Relaxed structures: amorphous SiO2/HfO2 with an oxide layer of 75% Ge and 25% Ag

Each slab has the added oxide between SiO2 below and HfO2 above. Learned potentials melted, quenched and relaxed it. DFT then relaxed only its middle, for up to 12 steps.

A slab (Ag2Ge6Hf24O109Si24), relaxed in r2SCAN:
165
Lattice="10.5 0 0 0 10.5 0 0 0 29" pbc="T T F"
O 3.533 9.895 5.328
O 1.272 0.677 5.417
O 3.287 2.171 5.384
O 3.229 7.18 5.677
O 9.991 2.781 5.771
Si 2.821 0.724 5.931
O 2.45 4.68 5.894
O 9.232 0.253 6.12
O 5.011 3.895 6.071
Si 0.002 1.269 6.178
O 7.404 2.807 6.227
Si 3.462 3.5 6.29
Si 3.416 8.642 6.358
Si 2.376 6.126 6.589
Si 8.826 3.444 6.699
O 8.62 5.064 6.797
O 0.836 6.633 6.751
Si 6.089 3.212 7.075
O 1.993 8.897 7.154
O 7.237 9.408 7.245
O 4.726 8.61 7.291
Si 8.752 9.887 7.419
O 3.221 0.674 7.537
O 6.768 6.92 7.491
O 9.786 8.64 7.592
O 0.48 1.343 7.737
Si 0.744 7.982 7.681
O 5.498 1.942 7.897
O 3.233 3.182 7.89
Si 7.53 5.58 7.913
Si 6.188 8.374 7.909
O 6.457 4.384 8.126
O 3.021 6.167 8.103
O 9.069 2.975 8.241
Si 3.953 1.817 8.439
O 8.807 0.345 8.739
Si 9.789 1.639 8.798
O 1.128 7.618 9.231
O 8.309 5.79 9.305
Si 2.671 7.02 9.461
O 6.106 8.37 9.549
O 3.59 8.268 9.881
O 3.772 1.531 9.99
O 0.004 1.84 10.21
Ag 0.254 9.09 10.618
O 2.665 6.055 10.684
Si 4.967 8.566 10.722
O 1.924 3.563 10.807
O 9.766 4.164 10.828
Si 8.465 5.106 10.759
O 7.089 4.27 11.088
Si 0.401 3.075 11.165
O 5.071 10.105 11.153
Si 4.389 1.028 11.411
O 4.426 4.388 11.543
Si 2.833 4.719 11.521
O 8.822 6.328 11.733
O 5.591 2.072 11.777
Si 5.833 3.67 11.935
O 9.928 10.465 11.91
O 5.009 7.695 12.099
O 3.226 0.855 12.541
O 0.433 2.769 12.771
O 2.053 5.115 12.894
Si 8.839 6.699 13.311
Ge 10.096 9.727 13.419
O 6.312 3.855 13.491
O 9.089 8.267 13.459
Si 4.575 7.472 13.694
O 3.229 3.034 13.805
Ge 1.581 3.68 13.766
O 7.324 6.378 13.766
O 3.013 7.712 13.905
O 1.227 9.431 13.974
Si 3.194 1.423 14.093
O 9.835 5.762 14.18
O 4.888 5.936 14.15
Ag 7.747 1.865 14.359
Si 6.341 5.256 14.359
O 4.634 0.883 14.644
O 5.43 8.478 14.668
O 9.318 0.176 14.763
Ge 1.835 8.181 15.159
O 2.095 1.4 15.294
O 0.994 3.846 15.374
O 6.852 4.876 15.813
O 0.06 7.973 15.762
Hf 0.119 5.8 16.02
O 1.973 6.457 16.148
Ge 5.042 0.946 16.317
Ge 5.951 8.408 16.33
O 6.552 1.808 16.41
O 7.666 8.638 16.383
Hf 9.367 9.549 16.375
O 2.599 9.101 16.456
Hf 1.897 2.652 16.971
O 5.287 9.884 17.142
O 5.62 6.932 17.195
O 3.795 1.473 17.433
O 9.216 6.385 17.404
O 0.738 4.49 17.589
Hf 7.403 5.454 17.624
O 8.696 0.519 17.763
O 8.72 3.739 17.76
O 3.237 3.941 17.796
O 0.405 9.789 17.805
Ge 2.002 8.753 18.088
Hf 7.516 2.193 18.174
Hf 2.286 5.73 18.434
O 0.725 2.02 18.517
O 6.295 4.055 18.547
O 3.349 7.496 18.497
O 0.873 7.418 18.615
O 7.229 6.915 19.067
O 5.902 1.675 19.246
Hf 4.439 0.236 19.254
Hf 10.043 0.35 19.294
Hf 4.568 3.463 19.335
Hf 10.229 3.82 19.327
Hf 5.231 7.202 19.34
Hf 9.461 7.161 19.347
O 2.597 9.834 19.34
O 5.368 9.051 19.687
O 8.889 2.03 19.845
O 3.957 5.407 19.788
O 9.05 9.055 19.832
O 3.422 1.929 19.948
O 1.159 5.13 19.92
O 8.905 5.298 19.906
O 4.753 0.192 21.506
O 10.005 0.183 21.52
O 4.754 3.69 21.506
O 10.007 3.684 21.523
O 4.755 7.191 21.503
O 10.006 7.186 21.523
O 2.226 0.187 21.701
O 7.478 0.196 21.713
O 2.229 3.69 21.704
O 7.48 3.692 21.711
O 2.226 7.189 21.7
O 7.482 7.194 21.712
Hf 3.346 1.939 21.987
Hf 8.597 1.942 22.007
Hf 3.345 5.441 21.987
Hf 8.597 5.442 22.007
Hf 3.345 8.939 21.985
Hf 8.597 8.945 22.006
Hf 0.764 0.185 23.1
Hf 6.005 0.195 23.095
Hf 0.766 3.686 23.102
Hf 6.007 3.693 23.094
Hf 0.765 7.187 23.102
Hf 6.007 7.194 23.091
O 1.916 1.936 23.519
O 4.715 1.946 23.463
O 7.157 1.946 23.529
O 9.974 1.936 23.476
O 1.912 5.441 23.519
O 4.714 5.447 23.461
O 7.154 5.444 23.524
O 9.969 5.435 23.48
O 1.913 8.934 23.519
O 4.714 8.944 23.459
O 7.154 8.945 23.525
O 9.97 8.943 23.479

A slab (Ag2Ge6Hf24O109Si24), relaxed in r2SCAN:
165
Lattice="10.5 0 0 0 10.5 0 0 0 29" pbc="T T F"
O 6.418 1.572 5.324
O 6.151 4.342 5.35
O 4.098 6.416 5.325
O 1.29 6.825 5.369
O 8.534 3.008 5.497
O 9.166 7.465 5.469
O 7.341 9.453 5.63
O 0.769 2.7 5.896
Si 6.956 3.012 5.893
O 6.619 6.899 5.901
O 4.811 10.078 5.889
O 10.021 4.987 5.958
Si 5.498 5.743 5.957
Si 6.309 0.128 6.083
Si 10.364 6.546 6.099
Si 2.75 7.057 6.064
Si 7.791 7.989 6.184
Si 9.867 3.431 6.304
O 2.774 8.665 6.295
O 2.642 0.963 6.354
Si 3.431 10.082 6.718
Si 2.055 2.389 6.852
O 3.116 3.634 6.872
O 6.863 2.955 7.526
O 5.06 5.32 7.463
O 2.64 6.227 7.458
O 6.517 0.387 7.668
O 10.346 6.828 7.71
Si 3.524 4.917 7.816
O 8.091 8.083 7.791
O 9.66 3.035 7.879
O 0.438 9.662 7.981
O 3.594 10.123 8.324
O 1.585 2.335 8.41
Si 6.589 1.735 8.553
Si 9.029 7.041 8.63
O 8.13 5.674 8.804
Si 0.14 2.597 9.085
O 5.142 2.067 9.27
O 3.398 4.824 9.432
Si 0.309 10.28 9.357
O 10.138 1.185 9.69
O 7.485 1.193 9.812
O 5.925 4.518 9.891
Si 4.007 9.925 9.86
Si 7.409 5.061 10.113
O 9.453 7.588 10.078
O 5.605 9.783 10.183
O 0.263 3.612 10.332
O 3.22 8.626 10.434
Si 4.491 4.729 10.616
O 3.457 0.748 10.68
Si 4.566 1.932 10.806
O 8.243 3.852 10.791
O 0.857 9.77 10.758
Si 6.686 0.294 10.923
O 7.255 6.279 11.175
O 4.092 3.353 11.398
Si 1.91 8.697 11.371
Si 9.7 4.005 11.5
Si 9.968 7.114 11.546
O 1.074 7.34 11.565
O 4.7 5.964 11.685
O 5.763 1.353 11.755
O 9.859 5.556 11.883
O 7.675 10.003 11.9
Si 6.156 6.384 12.358
O 9.126 7.976 12.622
O 9.883 3.138 12.834
O 2.368 9.169 12.833
O 6.381 7.929 12.877
Si 7.793 8.811 12.996
O 6.483 5.392 13.572
Ge 1.622 8.858 14.365
O 7.874 9.407 14.499
Ge 9.583 3.116 14.563
O 8.086 2.168 14.669
O 0.535 7.534 14.684
Ag 5.28 9.085 14.863
O 1.024 10.332 14.977
O 9.237 4.753 15.193
O 3.11 8.413 15.252
O 0.359 2.366 15.403
Hf 7.108 5.479 15.453
O 8.402 7.085 15.516
Ag 3.739 5.687 15.597
O 5.856 0.594 15.898
Ge 6.844 2.007 15.85
O 6.149 3.639 16.027
O 5.723 6.759 15.972
Hf 10.314 6.421 16.207
Ge 8.386 8.821 16.152
Hf 0.503 0.748 16.648
O 9.202 10.31 16.711
O 1.872 6.549 16.814
Ge 2.634 8.144 16.945
O 6.942 8.865 17.284
O 9.593 7.915 17.426
O 1.779 9.548 17.578
O 7.168 1.906 17.661
O 7.254 5.395 17.695
O 4.227 8.562 17.745
O 1.731 2.153 17.76
O 9.799 2.185 17.843
O 10.243 4.997 17.798
O 4.595 5.348 17.911
Hf 5.899 0.163 18.012
O 4.678 1.939 18.026
Hf 5.909 7.082 18.068
Hf 5.91 3.687 18.263
Ge 0.537 3.444 18.385
O 7.422 0.012 19.301
Hf 3.156 2.09 19.335
O 2.069 3.985 19.28
Hf 8.706 5.463 19.33
O 2.284 7.343 19.317
Hf 8.905 8.799 19.306
Hf 8.586 1.74 19.367
Hf 3.278 5.663 19.45
O 7.499 7.243 19.357
O 7.473 3.639 19.536
Hf 3.02 9.235 19.511
O 4.739 10.421 19.683
O 9.87 0.086 19.806
O 2.17 0.434 19.803
O 4.859 7.023 19.845
O 9.996 3.603 19.878
O 4.626 3.685 19.872
O 9.927 7.101 19.892
O 3.566 1.895 21.479
O 8.816 1.895 21.482
O 3.566 5.397 21.479
O 8.816 5.396 21.481
O 3.567 8.895 21.478
O 8.816 8.893 21.48
O 0.843 1.892 21.681
O 6.095 1.894 21.677
O 0.844 5.392 21.679
O 6.095 5.393 21.676
O 0.844 8.892 21.678
O 6.094 8.894 21.675
Hf 4.983 0.145 21.963
Hf 10.233 0.14 21.966
Hf 4.983 3.645 21.962
Hf 10.232 3.641 21.967
Hf 4.982 7.144 21.961
Hf 10.232 7.141 21.966
Hf 2.319 1.891 23.066
Hf 7.568 1.893 23.066
Hf 2.319 5.391 23.066
Hf 7.569 5.393 23.066
Hf 2.32 8.89 23.065
Hf 7.567 8.893 23.065
O 3.616 0.143 23.435
O 8.865 0.142 23.439
O 3.615 3.643 23.434
O 8.864 3.645 23.44
O 3.616 7.144 23.437
O 8.865 7.144 23.441
O 1.174 0.14 23.491
O 6.423 0.144 23.488
O 1.174 3.642 23.494
O 6.423 3.645 23.49
O 1.175 7.141 23.491
O 6.424 7.144 23.488

A slab (Ag2Ge6Hf24O109Si24), relaxed in r2SCAN:
165
Lattice="10.5 0 0 0 10.5 0 0 0 29" pbc="T T F"
O 2.559 4.74 5.224
O 4.433 6.752 5.238
O 5.259 4.156 5.293
O 10.474 4.151 5.561
Si 4.066 5.213 5.672
O 2.59 8.597 5.67
O 5.133 9.379 5.733
O 5.955 1.586 5.778
O 10.284 9.016 5.949
O 7.864 3.404 5.971
Si 4.122 8.143 6.077
Si 6.244 3.152 6.158
Si 1.242 4.993 6.175
O 0.971 6.608 6.207
O 7.634 10.082 6.235
Si 6.064 0.06 6.392
Si 1.165 8.214 6.378
Si 9.262 3.897 6.636
Si 8.955 9.348 6.874
O 3.843 5.244 7.271
O 9.126 5.378 7.278
O 8.441 7.936 7.448
O 5.896 3.523 7.704
O 1.379 4.453 7.727
O 4.256 7.725 7.675
O 5.434 0.229 7.892
O 9.848 2.943 7.85
O 1.408 8.662 7.911
O 6.817 6.023 8.051
Si 8.358 6.497 8.128
O 9.446 10.3 8.088
Si 3.867 6.323 8.464
Si 0.545 3.571 8.824
Si 6.134 4.733 8.765
O 7.449 1.478 9.233
O 2.541 6.686 9.281
Si 2.026 8.236 9.311
Si 8.605 0.264 9.423
Si 6.15 0.413 9.35
O 1.488 2.507 9.515
O 4.793 5.434 9.465
O 8.753 6.502 9.689
Ag 3.31 3.545 9.778
O 7.283 9.734 9.753
O 3.261 9.114 9.891
O 0.009 4.632 9.959
O 6.747 4.125 10.137
O 0.676 8.312 10.163
O 4.823 0.679 10.299
O 9.768 0.522 10.515
Si 9.542 5.592 10.787
Si 3.572 10.279 10.974
O 2.053 0.331 11.313
Si 0.427 0.295 11.659
Si 7.036 4.423 11.721
Si 0.584 7.943 11.72
O 8.611 4.704 11.762
O 10.168 6.633 11.862
O 6.205 5.742 12.214
O 2.043 7.669 12.284
O 10.493 9.334 12.342
O 4.332 9.808 12.337
O 6.69 3.174 12.683
O 0.144 1.39 12.791
O 6.627 0.615 13.15
O 6.429 8.453 13.167
Si 5.591 9.876 13.39
Ge 5.83 6.837 13.509
Si 7.032 2.054 13.816
O 4.106 6.764 13.897
O 8.591 2.109 14.235
Hf 2.37 7.923 14.209
Ag 8.992 8.35 14.213
Si 10.122 1.53 14.31
O 2.256 9.812 14.439
O 0.66 7.412 14.897
O 5.047 9.976 14.88
O 10.006 0.039 15.03
O 6.11 2.349 15.133
O 0.718 2.464 15.058
O 6.198 6.292 15.138
O 8.904 6.356 15.422
O 2.248 5.414 15.721
O 3.584 1.815 15.877
Hf 4.241 6.078 15.965
Hf 3.392 10.272 15.986
Hf 2.023 3.398 16.204
O 3.423 8.044 16.246
Si 5.002 2.565 16.279
O 4.28 4.045 16.296
Hf 0.224 6.35 16.517
Ge 7.635 6.229 16.616
Ge 10.405 10.287 16.736
O 1.593 0.08 17.114
O 0.409 4.332 17.069
O 6.701 4.86 17.148
O 7.036 7.833 17.17
O 10.242 8.565 17.302
O 9.452 0.994 17.516
O 5.437 2.348 17.835
O 9.037 6.081 17.89
O 4.665 6.355 17.873
O 4.178 10.238 17.859
O 1.633 2.463 18.043
O 1.572 6.914 18.072
Hf 3.763 8.16 18.432
Ge 0.112 3.276 18.594
Hf 5.395 4.406 18.622
O 8.872 3.171 18.817
Ge 7.033 8.351 18.837
O 7.509 10.028 18.912
Ge 0.53 8.433 18.989
O 3.418 4.371 19.17
O 2.166 9.184 19.213
Hf 1.809 0.712 19.371
O 5.411 8.857 19.397
Hf 5.402 0.555 19.467
Hf 8.811 1.017 19.452
O 10.413 10.02 19.548
O 0.26 4.613 19.749
Hf 8.641 5.255 19.699
Hf 2.054 5.648 19.685
O 6.829 4.54 19.874
O 3.621 1.378 19.995
O 0.216 1.909 20.017
O 7.52 7.138 19.958
O 6.962 1.69 20.064
O 3.397 7.094 20.094
O 0.076 7.167 20.09
O 1.837 0.581 21.715
O 5.336 0.581 21.715
O 8.839 0.581 21.715
O 1.836 5.832 21.713
O 5.337 5.832 21.713
O 8.838 5.832 21.712
O 1.837 3.106 21.907
O 5.337 3.107 21.909
O 8.835 3.107 21.907
O 1.836 8.358 21.905
O 5.337 8.358 21.908
O 8.836 8.358 21.907
Hf 0.085 1.992 22.197
Hf 3.586 1.992 22.198
Hf 7.086 1.992 22.198
Hf 0.086 7.242 22.195
Hf 3.586 7.243 22.195
Hf 7.086 7.243 22.196
Hf 1.837 4.578 23.296
Hf 5.337 4.579 23.297
Hf 8.837 4.579 23.296
Hf 1.837 9.828 23.297
Hf 5.338 9.829 23.298
Hf 8.838 9.828 23.298
O 0.087 0.623 23.672
O 3.587 0.622 23.673
O 7.087 0.621 23.672
O 0.086 3.431 23.719
O 3.587 3.431 23.722
O 7.086 3.43 23.725
O 0.086 5.873 23.67
O 3.586 5.872 23.67
O 7.088 5.872 23.669
O 0.087 8.68 23.721
O 3.586 8.68 23.722
O 7.087 8.68 23.724

A slab (Ag2Ge6Hf24O109Si24), relaxed in r2SCAN:
165
Lattice="10.5 0 0 0 10.5 0 0 0 29" pbc="T T F"
O 8.712 0.802 5.299
O 0.924 1.578 5.413
O 3.571 0.845 5.466
O 9.361 3.34 5.541
O 3.072 6.178 5.454
O 2.744 3.464 5.554
O 8.337 8.736 5.74
O 6.132 10.405 5.697
Si 9.87 1.815 5.878
O 0.664 5.128 5.862
O 4.128 8.732 5.924
Si 2.43 1.911 5.983
O 8.807 6.131 5.95
Si 7.721 10.218 6.042
Si 2.249 4.91 6.103
Si 4.583 10.281 6.224
Si 9.651 4.77 6.284
Si 3.612 7.319 6.511
Si 8.448 7.494 6.78
O 4.711 6.505 7.389
O 9.931 1.533 7.482
O 7.008 7.413 7.474
O 2.352 7.602 7.52
O 2.51 1.845 7.61
O 2.392 4.998 7.728
O 7.852 10.403 7.655
O 4.439 0.126 7.827
O 9.295 4.494 7.857
O 9.434 7.773 8.058
O 7.606 2.42 8.151
O 6.715 4.896 8.239
Si 6.062 6.389 8.249
Si 8.604 1.15 8.336
Si 3.667 1.329 8.628
Si 7.96 3.932 8.609
Si 2.115 6.365 8.559
O 4.771 2.489 9.004
O 0.763 6.598 9.352
Si 9.843 7.304 9.507
O 3.199 6.327 9.748
O 5.649 7.103 9.682
O 9.205 0.648 9.846
O 3.087 0.806 9.978
O 8.305 3.775 10.2
O 8.947 6.178 10.224
O 9.699 8.593 10.399
Si 4.217 7.343 10.463
O 3.488 8.79 10.528
Si 4.476 3.051 10.552
O 0.365 4.206 10.651
O 5.302 4.434 10.729
O 2.89 3.392 10.923
Si 9.368 4.771 10.898
Si 10.004 10.093 10.859
O 1.123 10.172 10.874
Si 2.726 10.145 11.02
O 5.031 1.987 11.605
Si 1.61 3.998 11.675
O 4.431 6.853 12.005
Ge 5.32 5.366 12.203
O 1.981 5.456 12.33
O 3.292 0.139 12.451
O 9.285 5.014 12.524
O 6.914 5.922 12.488
O 9.676 9.968 12.466
O 5.929 10.187 12.543
Si 4.816 0.783 12.691
O 0.995 3.033 12.882
O 0.77 7.721 13.094
Si 8.257 6.062 13.324
O 8.724 7.604 13.253
O 4.691 4.415 13.491
Si 9.944 8.693 13.471
Si 1.472 6.357 13.567
O 4.77 1.556 14.146
Ge 10.486 3.555 14.207
Ag 6.207 8.999 14.252
O 0.62 5.244 14.475
O 8.854 3.156 14.565
Ge 4.889 3.181 14.711
O 2.544 6.618 14.783
O 8.144 5.648 14.875
O 10.077 9.161 14.986
O 6.346 3.291 15.712
O 3.5 3.579 15.662
O 0.776 3.068 15.751
Ge 7.909 4.151 15.831
O 5.239 6.712 15.852
Ag 8.373 8.59 16.003
O 4.707 9.522 15.992
Hf 2.072 4.813 16.118
Hf 3.661 7.842 16.073
O 0.301 5.477 17.052
O 8.834 3.45 17.276
O 7.381 5.237 17.28
O 3.226 5.921 17.381
O 2.014 8.473 17.412
O 6.963 8.174 17.504
O 9.577 0.794 17.646
Hf 0.166 2.592 17.631
O 6.76 1.18 17.703
Hf 5.671 6.243 17.726
O 4.368 1.233 17.77
Hf 5.609 9.87 17.771
O 1.538 1.061 17.945
O 5.017 4.213 18.028
O 4.549 8.04 17.983
O 9.906 7.957 18.073
Hf 0.469 9.788 18.119
O 1.832 3.701 18.177
Ge 5.563 2.515 18.271
Ge 0.298 6.456 18.424
Hf 8.148 4.5 19.084
Hf 8.232 1.021 19.174
Hf 3.267 4.65 19.163
Hf 2.994 8.022 19.241
Hf 8.102 8.064 19.22
Hf 3.027 0.919 19.269
O 6.925 2.872 19.446
O 7.041 6.325 19.427
O 7.062 9.808 19.397
O 1.704 6.403 19.469
O 9.625 2.796 19.579
O 9.564 6.009 19.628
O 1.782 9.699 19.646
O 4.325 9.866 19.586
O 4.123 2.72 19.734
O 4.327 6.31 19.724
O 9.575 9.842 19.706
O 3.138 1.037 21.349
O 8.39 1.031 21.347
O 3.139 4.525 21.34
O 8.393 4.543 21.339
O 3.144 8.014 21.346
O 8.396 8.042 21.338
O 5.663 1.035 21.543
O 0.416 4.536 21.541
O 5.668 4.534 21.527
O 0.423 8.037 21.538
O 5.669 8.03 21.529
O 0.417 1.033 21.554
Hf 4.547 2.785 21.829
Hf 9.804 2.786 21.832
Hf 4.548 6.28 21.823
Hf 9.803 6.288 21.825
Hf 4.555 9.779 21.827
Hf 9.803 9.783 21.837
Hf 1.888 1.032 22.937
Hf 7.135 1.035 22.928
Hf 1.887 4.532 22.928
Hf 7.132 4.538 22.92
Hf 1.887 8.028 22.93
Hf 7.137 8.033 22.92
O 3.178 2.785 23.306
O 8.423 2.792 23.294
O 3.177 6.271 23.3
O 5.982 6.285 23.349
O 8.424 6.292 23.29
O 3.179 9.775 23.294
O 8.427 9.784 23.303
O 0.737 2.786 23.362
O 5.985 2.791 23.353
O 0.734 6.286 23.358
O 0.739 9.778 23.367
O 5.988 9.781 23.351

A slab (Ag2Ge6Hf24O109Si24), relaxed in r2SCAN:
165
Lattice="10.5 0 0 0 10.5 0 0 0 29" pbc="T T F"
O 4.519 5.859 5.202
O 6.736 7.377 5.341
O 4.384 8.617 5.303
O 4.951 3.143 5.536
O 5.227 0.574 5.738
O 8.844 5.83 5.679
Si 5.155 7.275 5.725
O 8.979 3.137 5.878
O 2.621 10.382 5.991
O 0.638 4.596 6.135
Si 4.517 4.554 6.193
Si 4.161 9.939 6.21
Si 8.043 7.101 6.276
O 9.036 8.365 6.338
O 8.569 0.456 6.384
O 1.422 2.11 6.446
Si 9.541 4.578 6.395
Si 5.426 1.963 6.553
Si 8.461 1.982 6.9
O 3.075 4.313 6.886
Si 1.598 0.597 7.026
Si 1.624 3.633 7
O 6.899 2.22 7.119
Si 9.264 9.726 7.174
O 0.322 10.137 7.219
O 5.689 4.797 7.3
O 5.017 7.252 7.351
O 7.51 6.721 7.773
O 4.37 9.854 7.849
O 4.508 1.939 7.907
O 9.303 4.631 8.028
Si 6.006 6.187 8.072
O 9.339 2.092 8.281
O 2.257 0.732 8.505
O 1.1 3.578 8.553
O 8.564 9.489 8.641
Si 3.866 0.668 8.691
Si 10.008 3.449 8.913
O 5.677 5.898 9.6
O 10.11 7.518 9.928
Si 9.086 8.826 10.013
O 4.138 0.854 10.25
O 9.877 3.607 10.51
O 4.048 7.573 10.755
O 7.764 8.356 10.844
O 9.994 9.937 10.794
Si 4.926 6.236 10.973
O 2.109 9.324 11.144
O 3.841 5.101 11.436
Si 10.382 6.792 11.387
O 1.243 5.913 11.5
O 8.899 6.184 11.749
Si 4.446 0.808 11.828
Si 3.454 8.66 11.768
Si 0.64 9.462 11.845
O 1.661 3.481 11.942
O 5.708 1.803 12.042
Si 0.025 3.343 11.98
O 6.166 6.49 11.999
Si 7.628 7.21 12.001
O 4.638 9.721 12.101
Si 2.391 4.933 12.183
O 0.15 8.017 12.43
O 9.824 1.974 12.488
O 3.292 1.259 12.896
O 0.781 10.439 13.09
O 10.116 4.388 13.173
O 3.006 7.976 13.168
O 7.34 3.765 13.3
Ge 6.054 2.621 13.539
O 7.86 7.851 13.454
O 2.737 5.165 13.781
Ge 10.239 1.087 13.944
O 4.671 3.513 14.087
Ge 8.77 4.088 14.246
Ge 2.593 0.933 14.464
O 6.28 1.233 14.633
Si 3.254 8.509 14.682
O 9.085 0.156 14.839
O 1.118 1.82 14.797
Si 3.964 4.77 14.836
O 4.841 8.805 14.925
O 2.366 9.796 15.033
O 9.112 2.668 15.219
O 5.193 5.828 15.157
Hf 8.486 7.433 15.229
O 8.787 5.489 15.272
O 3.602 1.538 15.77
O 3.125 7.303 15.761
Ag 1.091 6.282 15.968
Ge 5.051 7.388 15.991
O 10.063 8.277 15.982
Hf 7.958 1.081 16.191
Ge 5.248 1.48 16.24
O 6.843 7.841 16.223
O 3.319 4.347 16.267
O 6.513 2.813 16.393
O 6.156 0.097 16.881
Ag 0.07 3.348 16.857
O 8.478 10.125 17.668
O 5.031 7.63 17.812
O 8.444 2.158 17.93
O 1.343 7.716 17.928
Hf 10.212 8.79 17.946
O 4.816 2.115 18.004
O 1.689 2.55 18.067
O 8.547 7.638 18.142
Hf 3.344 3.671 18.153
Hf 6.838 8.807 18.172
Hf 6.758 3.459 18.319
O 7.845 5 18.516
O 5.195 4.66 18.755
O 0.054 0.008 19.031
O 2.908 5.371 19.07
O 3.179 0.045 19.414
O 10.462 5.352 19.373
Hf 8.694 1.019 19.526
Hf 4.769 6.505 19.519
Hf 1.559 1.285 19.588
Hf 8.775 6.273 19.617
Hf 1.469 6.658 19.565
O 6.6 10.303 19.557
Hf 4.867 0.936 19.694
O 6.619 7.517 19.914
O 6.782 2.398 20.041
O 10.223 7.881 20.043
O 10.184 2.239 20.14
O 3.333 2.545 20.097
O 3.265 7.667 20.125
O 1.491 1.263 21.717
O 4.984 1.261 21.718
O 8.478 1.26 21.719
O 1.488 6.519 21.692
O 4.981 6.514 21.696
O 8.48 6.516 21.693
O 1.488 3.789 21.902
O 4.983 3.787 21.912
O 8.484 3.786 21.908
O 1.49 9.046 21.89
O 4.993 9.044 21.893
O 8.488 9.044 21.891
Hf 3.235 2.671 22.204
Hf 6.733 2.673 22.205
Hf 10.236 2.675 22.2
Hf 3.24 7.927 22.172
Hf 6.738 7.926 22.175
Hf 10.239 7.929 22.17
Hf 1.491 0.005 23.294
Hf 4.991 0.005 23.297
Hf 8.488 0.005 23.296
Hf 1.487 5.267 23.281
Hf 4.984 5.267 23.288
Hf 8.485 5.267 23.283
O 3.233 6.559 23.649
O 10.235 6.559 23.642
O 3.237 1.299 23.679
O 6.733 1.301 23.68
O 10.237 1.3 23.669
O 3.232 4.117 23.724
O 6.736 4.12 23.723
O 10.238 4.12 23.717
O 6.733 6.559 23.651
O 3.241 9.355 23.709
O 6.742 9.356 23.714
O 10.24 9.357 23.709
